Relaxed point defects in Ca3GeO (Pnma)

Each is one defect in a periodic cell, named by the atoms that it adds and removes. Nearby atoms may have rearranged, and its site needn't be the most stable one. Unless it was free, the lattice is the bulk crystal's, which may come from another functional.

Co in place of one Ca atom (Ca47CoGe16O16, charge -2, atomic moments summing to 1.1 μB), relaxed in HSE06:
80
Lattice="-13.2972 0 0 -6.6486 -9.413 6.6692 -6.6486 9.413 6.6692" pbc="T T T"
Ca -1.76 -0.241 1.53
Ca -8.434 -0.132 1.545
Ca -11.835 0.148 1.704
Ca -5.081 -0.173 1.771
Ca -3.306 2.354 3.106
Ca -9.871 2.354 3.231
Ge -13.316 -2.358 3.325
Ge -6.688 -2.352 3.29
O -9.959 0.009 3.319
O -3.351 -0.045 3.352
Ge -6.604 2.352 3.36
Ca -9.972 -2.356 3.464
Ge -13.173 2.347 3.489
Ca -16.704 -2.389 3.626
Ca -14.864 -4.878 4.906
Ca -14.856 0.107 4.874
Ca -8.203 0.074 4.902
Ca -14.847 4.599 4.863
Ca -8.195 4.633 4.894
Ca -8.165 -5.019 5
Ca -18.242 -5.107 5.142
Ca -11.514 -4.809 5.103
Ca -11.529 0.089 5.071
Ca -18.175 0.218 5.1
Ca -18.168 4.487 5.107
Ca -11.523 4.616 5.076
Ca -6.503 -2.366 6.4
Ca -6.503 7.073 6.4
Ca -13.312 -2.355 6.475
Ca -13.313 7.062 6.473
O -6.622 -4.562 6.612
Ge -10.029 -2.325 6.633
Ge -9.919 2.353 6.623
O -13.29 4.718 6.649
Ge -10.029 7.034 6.635
O -6.621 9.269 6.613
Ge -16.433 -7.06 6.703
Ge -9.961 -7.057 6.695
O -13.284 -4.701 6.663
Ge -16.621 -2.329 6.687
O -19.937 0.005 6.666
O -13.291 -0.011 6.651
Ge -16.578 2.352 6.665
O -19.936 4.701 6.665
Ge -16.621 7.036 6.689
Ca -13.285 2.353 6.767
Ca -13.241 -7.059 6.883
Ca -20.034 2.353 6.88
Co -21.098 -7.056 8.092
Ca -15.09 -4.573 8.208
Ca -8.419 -4.463 8.19
Ca -8.39 -0.257 8.238
Ca -8.395 4.964 8.232
Ca -15.014 -0.106 8.268
Ca -15.019 4.812 8.262
Ca -18.495 -4.857 8.379
Ca -11.738 -4.534 8.447
Ca -18.369 -0.13 8.42
Ca -11.728 -0.13 8.422
Ca -18.376 4.836 8.427
Ca -11.734 4.837 8.428
Ca -9.888 2.354 9.675
Ca -16.659 2.354 9.775
Ge -13.255 2.352 9.849
O -16.608 -4.715 9.99
O -10.001 -4.66 10.021
Ge -13.338 -2.351 9.959
Ge -19.966 -2.349 9.992
O -16.612 0.021 10.003
O -9.974 0.029 10.001
Ge -19.89 2.351 10.005
O -16.613 4.687 10.002
O -9.974 4.679 10.001
Ca -16.623 -2.35 10.134
Ca -23.355 -2.317 10.297
Ca -21.517 0.174 11.58
Ca -14.819 0.315 11.676
Ca -18.166 0.104 11.769
Ca -24.894 0.401 11.807
O -19.932 -0.004 13.332

Co in place of one Ca atom (Ca47CoGe16O16, charge -3), relaxed in HSE06:
80
Lattice="-13.2972 0 0 -6.6486 -9.413 6.6692 -6.6486 9.413 6.6692" pbc="T T T"
Ca -1.76 -0.162 1.529
Ca -8.436 -0.144 1.543
Ca -11.849 0.221 1.702
Ca -5.079 -0.188 1.766
Ca -3.328 2.355 3.065
Ca -9.836 2.353 3.243
Ge -13.319 -2.356 3.316
Ge -6.687 -2.356 3.292
O -9.944 0.005 3.323
O -3.369 -0.06 3.357
Ge -6.625 2.352 3.364
Ca -9.978 -2.355 3.477
Ge -13.135 2.343 3.497
Ca -16.676 -2.38 3.618
Ca -14.848 0.154 4.849
Ca -14.836 4.55 4.831
Ca -14.858 -4.886 4.904
Ca -8.196 0.068 4.901
Ca -8.187 4.639 4.892
Ca -8.163 -5.08 5.024
Ca -18.237 -5.088 5.135
Ca -11.505 -4.83 5.107
Ca -11.529 0.116 5.062
Ca -18.172 0.214 5.096
Ca -18.164 4.493 5.105
Ca -11.522 4.589 5.068
Ca -6.516 -2.38 6.416
Ca -13.31 -2.349 6.445
Ca -13.31 7.056 6.443
Ca -6.518 7.086 6.416
O -6.611 -4.569 6.602
Ge -10.029 -2.323 6.634
Ge -9.903 2.355 6.635
Ge -10.026 7.034 6.637
O -6.609 9.276 6.606
Ge -16.429 -7.06 6.694
Ge -9.956 -7.056 6.712
O -13.288 -4.696 6.66
Ge -16.619 -2.327 6.681
O -19.935 0.003 6.668
O -13.291 -0.011 6.655
Ge -16.582 2.353 6.666
O -19.934 4.703 6.668
O -13.29 4.718 6.65
Ge -16.621 7.036 6.683
Ca -13.285 2.353 6.778
Ca -13.235 -7.059 6.897
Ca -20.03 2.353 6.883
Co -21.227 -7.049 8.229
Ca -15.097 -4.561 8.205
Ca -8.428 -4.538 8.181
Ca -8.39 -0.251 8.237
Ca -8.394 4.956 8.231
Ca -15.011 -0.119 8.273
Ca -15.017 4.825 8.263
Ca -18.517 -4.938 8.377
Ca -11.74 -4.519 8.444
Ca -18.367 -0.145 8.418
Ca -11.724 -0.144 8.416
Ca -18.373 4.852 8.425
Ca -11.729 4.851 8.421
Ca -16.668 2.354 9.748
Ca -9.898 2.354 9.674
Ge -13.243 2.352 9.847
O -16.595 -4.712 9.994
O -10.022 -4.643 10.027
Ge -19.968 -2.353 9.983
Ge -13.338 -2.346 9.962
O -16.615 0.02 9.997
O -9.97 0.028 10
Ge -19.893 2.351 9.998
O -16.615 4.687 9.995
O -9.97 4.68 9.998
Ca -16.631 -2.352 10.147
Ca -23.327 -2.326 10.291
Ca -21.512 0.181 11.579
Ca -14.818 0.373 11.703
Ca -18.157 0.127 11.771
Ca -24.891 0.384 11.801
O -19.935 -0.009 13.328

Co in place of one Ca atom (Ca47CoGe16O16, charge +1, atomic moments summing to 1.9 μB), relaxed in HSE06:
80
Lattice="-13.2972 0 0 -6.6486 -9.413 6.6692 -6.6486 9.413 6.6692" pbc="T T T"
Ca -1.669 -0.377 1.62
Ca -8.337 -0.083 1.622
Ca -11.722 0.151 1.626
Ca -4.985 -0.077 1.684
Ca -3.16 2.353 3.142
Ge -13.279 -2.378 3.347
Ge -6.658 -2.342 3.281
O -9.961 0.016 3.316
O -3.318 -0.032 3.328
Ca -9.861 2.355 3.271
Ge -6.626 2.352 3.321
Ca -9.976 -2.351 3.391
Ge -13.248 2.351 3.391
Ca -16.806 -2.403 3.57
Ca -14.942 -4.772 4.99
Ca -11.593 -4.756 5.001
Ca -14.945 -0.007 4.968
Ca -8.278 0.015 4.977
Ca -11.608 0.05 4.985
Ca -18.253 0.261 5.001
Ca -18.254 4.448 5
Ca -14.947 4.714 4.969
Ca -11.612 4.657 4.983
Ca -8.278 4.692 4.977
Ca -18.323 -5.146 5.066
Ca -8.247 -4.932 5.051
Ca -6.446 -2.358 6.409
Ca -6.442 7.066 6.405
O -6.639 -4.579 6.637
Ca -13.256 -2.355 6.572
Ge -9.998 -2.315 6.638
O -13.287 -0.001 6.637
Ge -9.965 2.353 6.611
O -13.288 4.71 6.637
Ge -9.997 7.019 6.635
Ca -13.258 7.064 6.572
O -6.64 9.287 6.638
Ge -16.462 -7.06 6.677
Ge -9.939 -7.061 6.672
O -13.264 -4.705 6.66
Ge -16.581 -2.345 6.684
O -19.93 0.009 6.655
Ge -16.605 2.353 6.658
Ca -13.351 2.355 6.701
O -19.929 4.7 6.654
Ge -16.58 7.054 6.687
Ca -13.27 -7.058 6.761
Ca -20.073 2.355 6.853
Co -20.913 -7.06 7.833
Ca -18.37 -4.859 8.294
Ca -14.985 -4.625 8.291
Ca -8.316 -4.329 8.29
Ca -8.308 -0.27 8.316
Ca -18.282 -0.072 8.33
Ca -14.939 -0.079 8.333
Ca -11.647 -0.018 8.346
Ca -11.646 4.726 8.345
Ca -18.28 4.78 8.327
Ca -14.938 4.786 8.335
Ca -8.305 4.975 8.315
Ca -11.633 -4.63 8.353
Ca -9.78 2.355 9.743
Ca -16.625 2.354 9.835
Ge -13.279 2.352 9.847
Ge -13.311 -2.365 9.944
O -16.61 -4.72 9.986
O -9.966 -4.674 9.996
Ge -19.927 -2.326 10.016
O -16.601 0.015 9.993
O -9.977 0.033 10.009
Ge -19.894 2.352 10.01
O -23.272 4.676 10.007
O -16.602 4.693 9.992
Ca -16.628 -2.354 10.058
Ca -23.454 -2.302 10.241
Ca -18.242 0.05 11.67
Ca -21.59 0.065 11.658
Ca -14.894 0.225 11.718
Ca -24.974 0.442 11.739
O -19.914 0.002 13.329

V in place of one Ca atom (Ca47Ge16O16V, charge +3, atomic moments summing to 2.1 μB), loosely relaxed in r2SCAN:
80
Lattice="-13.2972 0 0 -6.6486 -9.413 6.6692 -6.6486 9.413 6.6692" pbc="T T T"
O -6.632 0.002 0.002
Ca -8.352 -0.192 1.624
Ca -1.7 -0.115 1.622
Ca -5.021 -0.19 1.719
Ca -11.671 0.057 1.684
Ge -13.333 2.355 3.147
Ca -9.801 2.355 3.233
Ca -3.342 2.355 3.162
Ge -6.664 -2.375 3.345
Ge -13.31 -2.319 3.308
O -9.963 0.012 3.337
O -3.329 -0.003 3.34
O -9.962 4.699 3.335
O -3.329 4.712 3.341
Ge -6.621 2.356 3.358
Ca -10.054 -2.354 3.48
Ca -16.668 -2.373 3.576
Ca -18.277 -5.028 5.043
Ca -14.934 -4.85 4.983
Ca -11.588 -4.869 5.031
Ca -8.267 -4.861 4.986
Ca -8.267 0.003 4.976
Ca -14.93 0.105 4.96
Ca -11.591 0.145 5.027
Ca -18.252 0.15 5.043
Ca -18.264 4.564 5.036
Ca -14.942 4.604 4.975
Ca -11.599 4.563 5.018
Ca -8.275 4.709 4.989
Ca -13.264 -2.355 6.441
Ca -13.264 7.06 6.446
Ca -6.545 -2.423 6.506
Ca -6.542 7.129 6.517
Ge -9.984 -2.37 6.646
Ge -16.597 2.355 6.629
Ge -9.982 2.355 6.616
O -19.954 -9.282 6.688
Ge -16.609 -7.057 6.716
Ge -9.84 -7.053 6.668
O -19.956 -4.84 6.685
O -13.279 -4.711 6.67
Ge -16.633 -2.372 6.679
O -19.942 -0.035 6.67
O -13.292 0.007 6.657
O -19.943 4.74 6.676
O -13.292 4.696 6.657
Ge -16.632 7.075 6.684
Ge -9.985 7.075 6.653
Ca -20.042 2.352 6.818
V -20.113 -7.06 6.926
Ca -13.291 -7.06 6.915
Ca -13.323 2.352 6.884
Ca -18.311 -4.761 8.346
Ca -8.337 -4.589 8.305
Ca -14.987 -4.512 8.301
Ca -14.991 -0.194 8.3
Ca -8.337 -0.238 8.295
Ca -14.979 4.898 8.313
Ca -8.33 4.944 8.31
Ca -11.658 -4.517 8.376
Ca -11.668 -0.153 8.381
Ca -18.325 -0.099 8.37
Ca -18.316 4.802 8.367
Ca -11.663 4.857 8.375
Ca -9.881 2.352 9.714
Ca -16.572 2.352 9.78
Ge -19.958 -2.384 9.98
Ge -13.311 -2.328 10.02
O -23.261 0.019 10.004
O -16.619 0.01 9.997
Ge -19.921 2.352 9.98
Ge -13.306 2.352 9.999
O -23.265 4.686 10.005
O -16.618 4.696 9.999
Ca -16.702 -2.351 10.148
Ca -23.315 -2.333 10.246
Ca -21.569 0.145 11.642
Ca -14.905 0.156 11.643
Ca -18.227 0.162 11.71
Ca -24.914 0.322 11.719

V in place of one Ca atom (Ca47Ge16O16V, charge +1, atomic moments summing to 2.1 μB), relaxed in r2SCAN:
80
Lattice="-13.2972 0 0 -6.6486 -9.413 6.6692 -6.6486 9.413 6.6692" pbc="T T T"
O -6.643 0.002 0
Ca -8.36 -0.211 1.619
Ca -1.7 -0.076 1.614
Ca -5.039 -0.211 1.729
Ca -11.687 0.012 1.704
Ca -3.386 2.353 3.12
Ge -13.302 2.358 3.208
Ca -9.852 2.353 3.178
Ge -6.666 -2.38 3.341
Ge -13.309 -2.312 3.309
O -9.959 0.005 3.34
O -3.335 0.003 3.342
O -9.96 4.701 3.339
O -3.334 4.704 3.341
Ge -6.625 2.357 3.364
Ca -9.997 -2.357 3.543
Ca -16.631 -2.36 3.596
Ca -14.911 0.168 4.94
Ca -14.915 4.539 4.945
Ca -14.918 -4.879 4.96
Ca -8.255 -4.945 4.963
Ca -8.243 0.085 4.959
Ca -11.577 0.169 5.042
Ca -11.576 4.538 5.044
Ca -8.248 4.622 4.963
Ca -18.245 -5.022 5.057
Ca -11.565 -4.883 5.065
Ca -18.235 0.17 5.069
Ca -18.233 4.537 5.07
Ca -13.284 -2.348 6.409
Ca -13.285 7.056 6.409
Ca -6.59 -2.426 6.454
Ca -6.59 7.134 6.454
Ge -9.948 2.351 6.631
O -19.944 -9.275 6.67
Ge -16.599 -7.063 6.706
Ge -9.886 -7.063 6.667
O -6.648 -4.844 6.67
O -13.291 -4.708 6.671
Ge -16.647 -2.368 6.684
Ge -9.99 -2.373 6.665
O -19.944 -0.033 6.678
O -13.294 0.009 6.656
Ge -16.591 2.351 6.652
O -19.944 4.741 6.677
O -13.293 4.698 6.657
Ge -16.647 7.081 6.684
Ge -9.991 7.087 6.665
V -20.021 -7.059 6.888
Ca -13.299 -7.059 6.941
Ca -20.001 2.354 6.895
Ca -13.305 2.354 6.915
Ca -8.35 -4.629 8.28
Ca -15.01 -4.496 8.287
Ca -8.356 -0.256 8.283
Ca -15.009 -0.189 8.287
Ca -15.011 4.897 8.285
Ca -8.356 4.963 8.282
Ca -18.333 -4.717 8.368
Ca -11.683 -4.495 8.395
Ca -18.343 -0.18 8.389
Ca -11.684 -0.178 8.391
Ca -18.339 4.888 8.385
Ca -11.679 4.886 8.388
Ca -16.663 2.354 9.723
Ca -9.892 2.353 9.683
Ge -19.957 -2.4 9.977
Ge -13.314 -2.332 10.011
O -16.625 0.009 9.996
O -9.965 0.01 9.996
Ge -19.922 2.356 10.013
Ge -13.278 2.358 9.992
O -23.262 4.696 9.997
O -16.625 4.698 9.996
Ca -16.646 -2.35 10.211
Ca -23.279 -2.347 10.265
Ca -21.564 0.173 11.624
Ca -14.898 0.241 11.628
Ca -18.215 0.178 11.733
Ca -24.896 0.316 11.724

V in place of one Ca atom (Ca47Ge16O16V, charge -1, atomic moments summing to 3 μB), relaxed in r2SCAN:
80
Lattice="-13.2972 0 0 -6.6486 -9.413 6.6692 -6.6486 9.413 6.6692" pbc="T T T"
Ca -8.394 -0.202 1.583
Ca -1.714 0.008 1.584
Ca -5.05 -0.207 1.741
Ca -11.715 0.032 1.72
Ge -13.3 2.357 3.246
Ca -9.855 2.353 3.156
Ca -3.431 2.354 3.152
Ge -13.319 -2.313 3.312
O -16.627 0.007 3.345
O -9.96 0.009 3.343
O -16.627 4.7 3.345
O -9.96 4.697 3.343
Ge -6.678 -2.366 3.35
Ge -6.616 2.359 3.376
Ca -16.582 -2.354 3.571
Ca -10.004 -2.352 3.556
Ca -8.243 -4.967 4.949
Ca -14.894 -4.901 4.939
Ca -8.211 0.098 4.925
Ca -14.878 0.188 4.913
Ca -14.882 4.52 4.918
Ca -8.216 4.61 4.931
Ca -18.213 -4.995 5.089
Ca -11.55 -4.897 5.087
Ca -18.204 0.117 5.097
Ca -11.552 0.18 5.069
Ca -11.552 4.528 5.069
Ca -18.203 4.591 5.097
Ca -13.285 -2.354 6.397
Ca -13.286 7.06 6.398
Ca -6.625 -2.435 6.47
Ca -6.626 7.14 6.471
Ge -16.582 2.353 6.648
Ge -9.941 2.352 6.643
O -6.647 -9.294 6.659
Ge -16.531 -7.06 6.702
Ge -9.976 -7.061 6.674
O -6.648 -4.826 6.661
O -13.293 -4.702 6.671
Ge -16.655 -2.357 6.669
Ge -9.99 -2.367 6.67
O -19.943 -0.034 6.675
O -13.293 0.011 6.667
O -19.943 4.74 6.675
O -13.292 4.694 6.668
Ge -16.655 7.07 6.668
Ge -9.992 7.081 6.671
O -13.293 9.409 6.67
V -19.971 -7.06 6.819
Ca -13.303 -7.06 6.949
Ca -19.961 2.353 6.872
Ca -13.303 2.352 6.954
Ca -8.364 -4.714 8.254
Ca -15.042 -4.504 8.253
Ca -15.039 -0.202 8.267
Ca -8.377 -0.211 8.256
Ca -15.039 4.91 8.267
Ca -8.377 4.92 8.256
Ca -18.36 -4.738 8.386
Ca -11.694 -4.498 8.406
Ca -18.381 -0.198 8.423
Ca -11.708 -0.204 8.424
Ca -18.375 4.906 8.418
Ca -11.704 4.912 8.421
Ca -16.678 2.353 9.71
Ca -9.922 2.352 9.698
Ge -19.97 -2.398 9.982
Ge -13.327 -2.344 10.019
O -23.259 0.008 9.995
O -16.631 0.009 9.994
Ge -19.917 2.356 9.974
Ge -13.258 2.356 10
O -23.259 4.697 9.996
O -16.631 4.698 9.995
Ca -23.231 -2.354 10.241
Ca -16.653 -2.355 10.226
Ca -21.538 0.197 11.603
Ca -14.888 0.262 11.614
Ca -18.199 0.193 11.755
Ca -24.861 0.29 11.757

V in place of one Ca atom (Ca47Ge16O16V, atomic moments summing to 2.6 μB), loosely relaxed in r2SCAN:
80
Lattice="-13.2972 0 0 -6.6486 -9.413 6.6692 -6.6486 9.413 6.6692" pbc="T T T"
O -6.664 0.007 0.017
Ca -1.761 -0.227 1.559
Ca -8.39 -0.182 1.689
Ca -5.055 -0.138 1.72
Ca -11.744 -0.081 1.797
Ca -3.254 2.346 3.104
Ca -10.002 2.336 3.247
Ge -13.317 -2.354 3.311
Ge -6.675 -2.354 3.323
O -3.321 -0.005 3.314
O -10.055 -0.007 3.42
Ge -13.235 2.328 3.368
Ge -6.636 2.345 3.357
Ca -16.688 -2.351 3.586
Ca -10.109 -2.349 3.586
Ca -14.886 -4.839 4.937
Ca -8.228 -4.811 4.905
Ca -14.82 0.111 4.882
Ca -14.879 4.577 4.928
Ca -8.219 4.603 4.904
V -11.601 0.142 5.026
Ca -18.245 0.22 5.022
Ca -11.561 -4.993 5.063
Ca -18.207 -4.944 5.066
Ca -8.381 0.084 5.056
Ca -18.203 4.484 5.066
Ca -11.552 4.608 5.074
Ca -13.154 -2.349 6.389
Ca -6.529 -2.349 6.418
Ca -6.531 7.073 6.432
Ca -13.278 7.077 6.46
O -13.202 -0.007 6.575
Ge -16.576 2.346 6.647
Ge -9.982 2.3 6.623
Ge -9.996 7.058 6.646
Ge -16.609 -7.057 6.707
Ge -9.939 -7.067 6.673
O -13.282 -4.722 6.661
O -6.648 -4.706 6.67
Ge -16.612 -2.353 6.665
Ge -9.976 -2.335 6.658
O -19.932 -0.006 6.677
O -13.291 4.724 6.655
O -6.65 4.706 6.665
Ge -16.639 7.069 6.676
Ca -13.235 2.336 6.764
Ca -20.027 -7.06 6.903
Ca -13.376 -7.068 6.935
Ca -20.03 2.344 6.861
Ca -14.92 -0.182 8.25
Ca -15.025 -4.523 8.259
Ca -8.384 -4.448 8.25
Ca -18.259 -0.112 8.33
Ca -11.567 -0.107 8.252
Ca -15.024 4.89 8.258
Ca -8.378 4.942 8.256
Ca -18.328 -4.6 8.395
Ca -11.711 -4.576 8.41
Ca -21.548 -0.224 8.382
Ca -18.341 4.805 8.394
Ca -11.727 4.837 8.413
Ca -16.519 2.343 9.743
Ca -9.913 2.35 9.738
O -23.255 -4.703 9.991
O -16.614 -4.691 10.007
Ge -19.937 -2.361 9.999
Ge -13.292 -2.34 9.983
O -23.248 0.007 10.005
O -16.591 0.006 9.976
Ge -19.927 2.343 9.989
Ge -13.265 2.357 9.976
O -16.624 4.69 9.999
O -9.963 4.704 9.989
Ca -16.633 -2.336 10.185
Ca -23.347 -2.338 10.259
Ca -14.892 0.125 11.591
Ca -24.898 0.228 11.698
Ca -21.598 0.153 11.68
Ca -18.246 0.195 11.695
O -13.307 0.007 13.332

V in place of one Ca atom (Ca47Ge16O16V, charge +2, atomic moments summing to 2.6 μB), loosely relaxed in r2SCAN:
80
Lattice="-13.2972 0 0 -6.6486 -9.413 6.6692 -6.6486 9.413 6.6692" pbc="T T T"
O -6.642 0.003 0.003
Ca -8.353 -0.205 1.629
Ca -1.691 -0.045 1.617
Ca -5.023 -0.192 1.717
Ca -11.675 0.06 1.687
Ca -3.38 2.354 3.145
Ge -13.309 2.352 3.223
Ca -9.814 2.354 3.212
Ge -6.66 -2.369 3.341
Ge -13.309 -2.308 3.311
O -9.96 0.007 3.34
O -3.333 0.004 3.341
O -9.96 4.701 3.34
O -3.334 4.705 3.342
Ge -6.622 2.352 3.363
Ca -10.033 -2.356 3.511
Ca -16.641 -2.359 3.57
Ca -18.26 -5.011 5.037
Ca -14.931 -4.854 4.975
Ca -8.262 -4.916 4.971
Ca -8.259 0.036 4.971
Ca -14.927 0.145 4.953
Ca -11.589 0.168 5.029
Ca -11.593 4.538 5.025
Ca -14.929 4.562 4.955
Ca -8.261 4.671 4.973
Ca -11.578 -4.879 5.051
Ca -18.246 0.15 5.056
Ca -18.252 4.558 5.051
Ca -13.27 -2.346 6.433
Ca -13.27 7.054 6.432
Ca -6.568 -2.431 6.494
Ca -6.568 7.139 6.494
Ge -9.966 2.356 6.633
O -6.645 -9.262 6.664
Ge -16.607 -7.058 6.698
Ge -9.912 -7.054 6.657
O -6.646 -4.857 6.666
O -13.29 -4.709 6.672
Ge -16.631 -2.369 6.685
Ge -9.98 -2.377 6.666
O -19.945 -0.033 6.674
O -13.294 0.013 6.658
Ge -16.601 2.357 6.653
O -19.945 4.741 6.674
O -13.294 4.694 6.657
Ge -16.63 7.07 6.685
Ge -9.98 7.078 6.667
Ca -20.025 2.354 6.846
V -20.038 -7.059 6.865
Ca -13.319 -7.06 6.925
Ca -13.32 2.353 6.911
Ca -8.336 -4.661 8.292
Ca -14.998 -4.501 8.302
Ca -14.998 -0.187 8.303
Ca -8.341 -0.24 8.291
Ca -14.993 4.895 8.307
Ca -8.337 4.948 8.297
Ca -18.322 -4.767 8.356
Ca -11.67 -4.514 8.385
Ca -11.67 -0.157 8.381
Ca -18.332 -0.133 8.372
Ca -18.329 4.841 8.37
Ca -11.668 4.864 8.38
Ca -9.88 2.354 9.711
Ca -16.626 2.354 9.756
Ge -19.957 -2.397 9.976
Ge -13.31 -2.334 10.01
O -23.256 0.011 9.994
O -16.63 0.009 9.994
Ge -19.923 2.352 10.011
Ge -13.277 2.352 9.992
O -23.257 4.696 9.995
O -16.629 4.699 9.995
Ca -23.29 -2.345 10.239
Ca -16.682 -2.35 10.18
Ca -21.578 0.148 11.641
Ca -14.911 0.211 11.639
Ca -18.223 0.173 11.724
Ca -24.904 0.305 11.709

V in place of one Ca atom (Ca47Ge16O16V, atomic moments summing to 2.6 μB), relaxed in HSE06:
80
Lattice="-13.2972 0 0 -6.6486 -9.413 6.6692 -6.6486 9.413 6.6692" pbc="T T T"
O -6.642 0 0.002
Ca -8.362 -0.233 1.615
Ca -1.688 -0.032 1.607
Ca -5.026 -0.221 1.72
Ca -11.687 0.024 1.697
Ca -3.402 2.35 3.131
Ge -13.294 2.349 3.204
Ca -9.824 2.35 3.165
Ge -13.307 -2.317 3.308
O -9.957 0.005 3.338
O -3.329 0.005 3.339
O -9.957 4.695 3.338
O -3.329 4.696 3.339
Ge -6.661 -2.374 3.351
Ge -6.623 2.349 3.365
Ca -16.598 -2.355 3.578
Ca -10.037 -2.354 3.552
Ca -14.904 0.185 4.939
Ca -14.907 4.515 4.942
Ca -18.24 -4.98 5.045
Ca -14.914 -4.89 4.956
Ca -8.256 -4.928 4.96
Ca -8.247 0.07 4.962
Ca -11.58 0.199 5.037
Ca -11.584 4.499 5.033
Ca -8.25 4.63 4.966
Ca -11.57 -4.907 5.058
Ca -18.231 0.131 5.068
Ca -18.236 4.568 5.065
Ca -13.278 -2.351 6.387
Ca -13.277 7.051 6.386
Ca -6.602 -2.434 6.48
Ca -6.603 7.134 6.479
Ge -9.948 2.35 6.644
O -6.643 -9.293 6.66
Ge -16.632 -7.063 6.694
Ge -9.879 -7.06 6.666
O -6.642 -4.836 6.66
O -13.291 -4.714 6.67
Ge -16.642 -2.374 6.672
Ge -9.981 -2.38 6.665
O -19.941 -0.035 6.675
O -13.291 0.01 6.664
Ge -16.594 2.349 6.655
O -19.942 4.737 6.675
O -13.29 4.689 6.663
Ge -16.643 7.07 6.671
Ge -9.981 7.078 6.665
V -19.979 -7.065 6.796
Ca -19.983 2.351 6.875
Ca -13.31 -7.063 6.957
Ca -13.307 2.35 6.962
Ca -8.334 -4.681 8.279
Ca -15.008 -4.481 8.288
Ca -15.01 -0.219 8.287
Ca -8.35 -0.23 8.281
Ca -15.006 4.917 8.29
Ca -8.345 4.931 8.285
Ca -18.333 -4.739 8.365
Ca -11.672 -4.494 8.386
Ca -18.343 -0.17 8.389
Ca -11.674 -0.201 8.387
Ca -18.34 4.87 8.385
Ca -11.672 4.899 8.384
Ca -16.623 2.35 9.724
Ca -9.912 2.35 9.698
Ge -19.955 -2.394 9.976
Ge -13.31 -2.34 10.022
O -23.256 0.004 9.994
O -16.626 0.003 9.995
Ge -19.92 2.35 9.998
Ge -13.271 2.349 10.03
O -23.255 4.695 9.993
O -16.626 4.696 9.995
Ca -23.247 -2.358 10.248
Ca -16.684 -2.359 10.222
Ca -21.559 0.176 11.623
Ca -14.902 0.214 11.626
Ca -18.215 0.194 11.731
Ca -24.887 0.266 11.717

V in place of one Ca atom (Ca47Ge16O16V, charge -1, atomic moments summing to 3 μB), relaxed in HSE06:
80
Lattice="-13.2972 0 0 -6.6486 -9.413 6.6692 -6.6486 9.413 6.6692" pbc="T T T"
Ca -8.388 -0.195 1.588
Ca -1.709 -0.004 1.59
Ca -5.043 -0.201 1.736
Ca -11.713 0.022 1.718
Ge -13.29 2.356 3.214
Ca -9.849 2.353 3.177
Ca -3.423 2.353 3.164
Ge -13.316 -2.315 3.314
O -16.625 0.007 3.345
O -9.96 0.01 3.342
O -16.625 4.699 3.345
O -9.96 4.697 3.342
Ge -6.673 -2.365 3.351
Ge -6.621 2.355 3.378
Ca -10.014 -2.351 3.549
Ca -16.587 -2.354 3.564
Ca -14.897 -4.896 4.941
Ca -8.244 -4.941 4.949
Ca -8.22 0.086 4.936
Ca -14.882 0.184 4.921
Ca -14.883 4.525 4.923
Ca -8.222 4.622 4.938
Ca -18.224 -4.969 5.078
Ca -11.554 -4.891 5.082
Ca -18.21 0.107 5.092
Ca -11.557 0.179 5.065
Ca -11.559 4.528 5.064
Ca -18.212 4.6 5.09
Ca -13.29 -2.352 6.403
Ca -13.29 7.059 6.403
Ca -6.631 -2.433 6.483
Ca -6.631 7.14 6.483
Ge -9.946 2.353 6.647
O -6.648 -9.299 6.662
Ge -16.576 -7.06 6.701
Ge -9.939 -7.059 6.683
O -6.648 -4.82 6.662
O -13.292 -4.701 6.67
Ge -16.653 -2.367 6.67
Ge -9.987 -2.371 6.668
O -19.943 -0.035 6.674
O -13.293 0.01 6.668
Ge -16.585 2.353 6.651
O -19.943 4.742 6.675
O -13.292 4.695 6.668
Ge -16.653 7.075 6.67
Ge -9.987 7.08 6.668
O -13.292 9.408 6.67
V -19.971 -7.06 6.795
Ca -13.292 -7.06 6.947
Ca -19.958 2.353 6.859
Ca -13.297 2.353 6.945
Ca -8.356 -4.7 8.26
Ca -15.034 -4.51 8.259
Ca -15.034 -0.196 8.269
Ca -8.374 -0.199 8.257
Ca -15.032 4.904 8.271
Ca -8.372 4.907 8.259
Ca -18.359 -4.728 8.385
Ca -11.69 -4.505 8.404
Ca -18.371 -0.182 8.413
Ca -11.705 -0.199 8.418
Ca -18.369 4.889 8.411
Ca -11.703 4.906 8.415
Ca -16.655 2.353 9.715
Ca -9.929 2.353 9.7
Ge -19.964 -2.391 9.982
Ge -13.322 -2.341 10.021
O -16.63 0.009 9.995
O -9.963 0.011 9.994
Ge -19.919 2.354 9.977
Ge -13.264 2.355 10.033
O -16.629 4.697 9.994
O -9.963 4.696 9.994
Ca -23.234 -2.353 10.233
Ca -16.663 -2.355 10.218
Ca -21.543 0.191 11.607
Ca -14.89 0.236 11.616
Ca -24.872 0.264 11.748
Ca -18.202 0.187 11.752
